Relaxed structures: I4/m Nb5Se4(100) on Fm-3m BaF2(110)

3 cells of Nb5Se4(100) on 4 of BaF2(110), with [01-1] along [1-1-1]; the film is strained by +3.2% and +1.5% in the plane and −2.5% along its normal. The learned potential PET-MAD placed the film on the substrate, for up to three pairs of terminations. DFT then relaxed up to 6 Å on each side of the interface, with the rest of the substrate held and the rest of the film rigid, and the same atoms of each slab alone.

The interface (36 Ba, 72 F, 45 Nb and 36 Se atoms), relaxed in r2SCAN+rVV10:
189
Lattice="8.7048 6.1552 0 -8.7048 6.1552 0 0 0 50.4" pbc="T T F"
F -6.527 4.73 7.136
F -2.175 4.73 7.136
F 2.177 4.73 7.136
F 6.53 4.73 7.136
F -6.528 7.579 7.147
F -2.176 7.579 7.147
F 2.176 7.579 7.147
F 6.529 7.579 7.147
Ba -0.001 0 7.224
Ba -4.354 6.155 7.224
Ba -0.001 6.155 7.224
Ba 4.351 6.155 7.224
Ba -2.179 3.079 9.202
Ba 2.174 3.079 9.202
Ba -2.179 9.234 9.202
Ba 2.174 9.234 9.202
F 0 1.529 9.281
F -4.354 4.629 9.28
F -0.001 4.629 9.28
F 4.351 4.629 9.28
F -4.352 7.684 9.281
F 0 7.684 9.281
F 4.353 7.684 9.281
F -0.001 10.784 9.28
F -2.177 1.545 11.443
F 2.175 1.545 11.443
F -2.175 4.61 11.443
F 2.177 4.61 11.443
F -2.177 7.7 11.443
F 2.175 7.7 11.443
F -2.175 10.765 11.443
F 2.177 10.765 11.443
Ba -0.002 0 11.476
Ba -4.354 6.156 11.476
Ba -0.002 6.156 11.476
Ba 4.351 6.156 11.476
F 0 1.539 13.641
Ba -2.176 3.078 13.641
Ba 2.176 3.078 13.641
F -4.352 4.616 13.641
F 0 4.616 13.641
F 4.352 4.616 13.641
F -4.352 7.694 13.641
F 0 7.694 13.641
F 4.352 7.694 13.641
Ba -2.176 9.233 13.641
Ba 2.176 9.233 13.641
F 0 10.772 13.641
Ba 0 0 15.818
F -2.176 1.539 15.818
F 2.176 1.539 15.818
F -6.529 4.616 15.818
F -2.176 4.616 15.818
F 2.176 4.616 15.818
F 6.529 4.616 15.818
Ba -4.352 6.155 15.818
Ba 0 6.155 15.818
Ba 4.352 6.155 15.818
F -2.176 7.694 15.818
F 2.176 7.694 15.818
F 0 1.539 17.994
Ba -2.176 3.078 17.994
Ba 2.176 3.078 17.994
F -4.352 4.616 17.994
F 0 4.616 17.994
F 4.352 4.616 17.994
F -4.352 7.694 17.994
F 0 7.694 17.994
F 4.352 7.694 17.994
Ba -2.176 9.233 17.994
Ba 2.176 9.233 17.994
F 0 10.772 17.994
Ba 0.002 0.003 20.155
F 2.173 1.536 20.173
F -2.175 1.551 20.197
F -2.179 4.606 20.191
F 2.177 4.609 20.184
F 6.532 4.627 20.163
Ba -4.35 6.15 20.153
Ba 0.001 6.155 20.15
Ba 4.35 6.162 20.157
F -2.179 7.698 20.175
F 2.184 7.704 20.187
F 2.178 10.764 20.191
F -0.018 4.61 22.324
F 4.364 4.631 22.337
F -4.377 7.686 22.334
F 0.022 7.71 22.308
F -0.003 1.514 22.366
Ba -2.179 3.074 22.443
Ba 2.171 3.065 22.405
F -4.343 4.636 22.359
F 4.359 7.676 22.367
Ba 2.188 9.237 22.432
Ba -2.175 9.253 22.381
F 0.009 10.793 22.354
F -2.183 7.587 24.323
F 2.197 4.731 24.359
Ba 4.354 6.136 24.42
Ba -4.345 6.186 24.403
Ba 0.005 6.166 24.364
Ba -0.004 12.299 24.423
F -6.516 4.734 24.5
F -2.183 4.698 24.535
F 6.535 4.698 24.505
F 2.187 7.603 24.505
F 6.534 7.592 24.527
F -6.561 7.621 24.569
Se -4.609 8.841 27.294
Se 1.178 4.729 27.373
Se -1.743 6.789 27.37
Nb 1.767 2.412 28.648
Nb -1.188 4.492 28.675
Nb -4.105 6.559 28.68
Nb 3.175 4.423 29.156
Nb 0.234 6.491 29.173
Nb -2.678 8.569 29.161
Se -0.722 2.027 29.802
Se -3.647 4.092 29.819
Se -6.546 6.124 29.824
Nb 0.802 4.166 30.6
Nb -2.135 6.244 30.618
Nb -5.024 8.28 30.629
Se 5.278 4.386 30.917
Se 2.386 6.435 30.892
Se -0.531 8.493 30.904
Nb -1.769 3.644 31.744
Nb 1.137 1.582 31.762
Nb -4.678 5.697 31.772
Nb 0.119 6.305 32.346
Nb 3.003 4.262 32.36
Nb -2.79 8.359 32.363
Se 5.489 7.753 32.564
Se 2.583 9.794 32.571
Se -0.317 11.848 32.566
Se 0.464 3.736 33.296
Se -2.43 5.787 33.307
Se -5.336 7.845 33.322
Nb 5.864 5.202 33.413
Nb 2.958 7.24 33.405
Nb 0.051 9.297 33.408
Nb -0.99 1.666 34.091
Nb -3.891 3.718 34.091
Nb -6.793 5.77 34.091
Se 3.545 5.01 34.762
Se 0.644 7.062 34.762
Se -2.258 9.113 34.762
Nb 5.149 7.271 35.325
Nb 2.247 9.323 35.325
Nb -0.654 11.374 35.325
Se 0.948 1.323 35.889
Se -1.954 3.375 35.889
Se -4.856 5.427 35.889
Nb 5.486 4.67 36.559
Nb 2.584 6.722 36.559
Nb -0.317 8.774 36.559
Nb -1.379 1.112 37.235
Nb -4.281 3.163 37.235
Nb -7.182 5.215 37.235
Se 1.107 4.631 37.309
Se -1.794 6.683 37.309
Se -4.696 8.735 37.309
Se 4.822 6.811 38.072
Se 1.92 8.862 38.072
Se -0.981 10.914 38.072
Nb 1.493 2.096 38.263
Nb -1.408 4.148 38.263
Nb -4.31 6.2 38.263
Nb 3.362 4.739 38.835
Nb 0.46 6.791 38.835
Nb -2.442 8.842 38.835
Se -0.77 1.976 39.72
Se -3.671 4.028 39.72
Se -6.573 6.08 39.72
Nb 0.808 4.206 39.989
Nb -2.094 6.257 39.989
Nb -4.995 8.309 39.989
Se 5.209 4.272 40.758
Se 2.307 6.324 40.758
Se -0.595 8.376 40.758
Nb 1.323 1.854 41.469
Nb -1.579 3.906 41.469
Nb -4.48 5.957 41.469
Nb 2.761 3.887 41.948
Nb -0.141 5.939 41.948
Nb -3.042 7.99 41.948
Se 0.416 3.643 43.298
Se -2.485 5.695 43.298
Se -5.387 7.747 43.298

The strained slab of I4/m Nb5Se4(100) alone (45 Nb and 36 Se atoms), relaxed in r2SCAN+rVV10:
81
Lattice="8.7048 6.1552 0 -8.7048 6.1552 0 0 0 30.24" pbc="T T F"
Se 1.173 4.736 7.168
Se -1.729 6.789 7.158
Se -4.629 8.842 7.156
Nb 1.739 2.449 8.507
Nb -1.172 4.507 8.508
Nb -4.072 6.558 8.501
Nb 3.155 4.455 8.987
Nb 0.246 6.511 8.987
Nb -2.654 8.561 8.983
Se -0.726 2.049 9.658
Se -3.632 4.1 9.655
Se -6.531 6.149 9.657
Nb 0.793 4.198 10.448
Nb -2.114 6.253 10.45
Nb -5.007 8.298 10.452
Se 5.287 4.403 10.733
Se 2.385 6.455 10.729
Se -0.517 8.508 10.731
Nb 1.15 1.602 11.597
Nb -1.769 3.667 11.595
Nb -4.662 5.712 11.598
Nb 3.019 4.276 12.187
Nb 0.12 6.327 12.186
Nb -2.78 8.38 12.189
Se 5.495 7.766 12.401
Se 2.593 9.814 12.402
Se -0.306 11.868 12.4
Se 0.476 3.756 13.139
Se -2.422 5.81 13.146
Se -5.325 7.863 13.147
Nb 5.87 5.213 13.241
Nb 2.966 7.263 13.239
Nb 0.062 9.316 13.239
Nb -0.981 1.684 13.924
Nb -3.883 3.736 13.924
Nb -6.784 5.788 13.924
Se 3.554 5.028 14.594
Se 0.652 7.08 14.594
Se -2.249 9.132 14.594
Nb 5.157 7.289 15.157
Nb 2.256 9.341 15.157
Nb -0.646 11.393 15.157
Se 0.956 1.342 15.721
Se -1.945 3.393 15.721
Se -4.847 5.445 15.721
Nb 5.495 4.688 16.392
Nb 2.593 6.74 16.392
Nb -0.309 8.792 16.392
Nb -1.37 1.13 17.067
Nb -4.272 3.182 17.067
Se 1.116 4.649 17.141
Nb -7.173 5.233 17.067
Se -1.785 6.701 17.141
Se -4.687 8.753 17.141
Se 4.831 6.829 17.905
Se 1.929 8.881 17.905
Se -0.972 10.932 17.905
Nb 1.502 2.114 18.095
Nb -1.4 4.166 18.095
Nb -4.301 6.218 18.095
Nb 3.37 4.757 18.667
Nb 0.469 6.809 18.667
Nb -2.433 8.861 18.667
Se -0.761 1.994 19.552
Se -3.663 4.046 19.552
Se -6.564 6.098 19.552
Nb 0.817 4.224 19.821
Nb -2.085 6.276 19.821
Nb -4.986 8.327 19.821
Se 5.217 4.29 20.59
Se 2.316 6.342 20.59
Se -0.586 8.394 20.59
Nb 1.332 1.872 21.301
Nb -1.57 3.924 21.301
Nb -4.471 5.976 21.301
Nb 2.769 3.905 21.78
Nb -0.132 5.957 21.78
Nb -3.034 8.009 21.78
Se 0.425 3.662 23.131
Se -2.477 5.713 23.131
Se -5.378 7.765 23.131
